Relaxed structures from a DFT study of the aqueous cleavage of the Si-N bond of Si(OH)3-N(SiH3)2 (a cluster model of silicon nitride) by H2SO4; 3 further explicit waters, its parts already together

They can include metastable forms and fragments. Learned potentials proposed many of the starting structures.

The reactants' complex (17 H, 1 N, 10 O, 1 S and 3 Si atoms, singlet), relaxed in B3LYP-D4 in a continuum of water:
32
pbc="F F F"
O 1.574 -1.906 0.014
Si 0.471 -0.85 -0.573
O 0.881 0.711 -0.237
O -0.888 -1.28 0.24
N 0.275 -0.893 -2.273
Si 0.844 0.424 -3.279
Si -0.476 -2.27 -3.054
O -1.704 2.177 2.019
S -2.2 2.164 0.634
O -0.979 2.603 -0.287
O -2.586 0.816 0.204
O -3.205 3.174 0.386
O -0.012 0.682 3.289
O 2.263 1.121 2.048
O -0.59 -1.746 2.908
H 2.422 -1.994 -0.444
H 1.439 0.89 0.564
H -1.429 -2 3.324
H 0.091 1.675 -3.035
H 2.289 0.68 -3.069
H 0.623 0 -4.685
H 0.415 -2.816 -4.106
H -0.723 -3.31 -2.029
H -1.762 -1.886 -3.687
H -1.596 -0.588 0.252
H -0.246 1.914 -0.275
H -0.68 1.233 2.763
H 0.892 0.837 2.869
H 2.643 2.003 2.198
H 2.981 0.49 2.221
H -0.26 -0.326 3.169
H -0.765 -1.727 1.934

The products' complex (17 H, 1 N, 10 O, 1 S and 3 Si atoms, singlet), relaxed in B3LYP-D4 in a continuum of water:
32
pbc="F F F"
O 1.074 2.918 -1.076
Si 0.187 1.633 -1.488
O -0.622 2.071 -2.823
O -0.759 1.204 -0.224
N -1.711 -1.387 -0.236
Si -2.366 -1.719 -1.823
Si -2.56 -1.621 1.277
O 1.273 -1.536 -0.331
S 2.121 -0.68 -1.165
O 3.009 0.168 -0.38
O 1.109 0.312 -1.923
O 2.772 -1.39 -2.244
O 0.316 1.283 2.199
O 2.471 2.34 1.224
O 0.87 -1.168 2.343
H 1.607 2.889 -0.247
H -1.139 1.414 -3.315
H -1.204 0.304 -0.237
H -3.78 -1.279 -1.831
H -2.297 -3.158 -2.185
H -1.59 -0.946 -2.824
H -2.219 -0.536 2.226
H -4.011 -1.578 0.977
H -2.221 -2.923 1.902
H -0.199 1.314 1.335
H 1.099 -1.363 1.403
H 0.556 0.271 2.329
H 1.19 1.752 1.979
H 2.897 1.562 0.8
H 3.165 2.838 1.683
H -0.71 -1.628 -0.18
H 1.67 -1.36 2.857

An intermediate (17 H, 1 N, 10 O, 1 S and 3 Si atoms, singlet), relaxed in B3LYP-D4 in a continuum of water:
32
pbc="F F F"
O 1.057 0.187 -0.973
Si 0.208 -1.142 -0.394
O -0.274 -2.365 -1.4
O -0.315 -1.028 1.173
N -1.457 -0.21 -0.945
Si -2.915 -1.281 -0.88
Si -1.314 0.684 -2.514
O 3.832 -2.738 0.938
S 2.948 -1.591 0.829
O 2.425 -1.146 2.139
O 1.709 -2.073 0.012
O 3.526 -0.469 0.075
O -1.808 2.057 0.947
O 1.952 1.478 2.624
O 0.753 2.303 0.573
H 2.033 0.1 -0.903
H 0.307 -3.14 -1.429
H 0.369 -1.242 1.832
H -4.066 -0.393 -0.603
H -2.766 -2.277 0.194
H -3.071 -1.909 -2.206
H -0.728 2.009 -2.249
H -0.522 -0.124 -3.457
H -2.695 0.842 -3.03
H -2.38 2.79 0.665
H -0.241 2.3 0.777
H -2.083 1.844 1.853
H 2.798 1.931 2.772
H 1.261 1.995 1.44
H 2.18 0.527 2.457
H -1.602 0.523 -0.222
H 0.882 1.557 -0.094
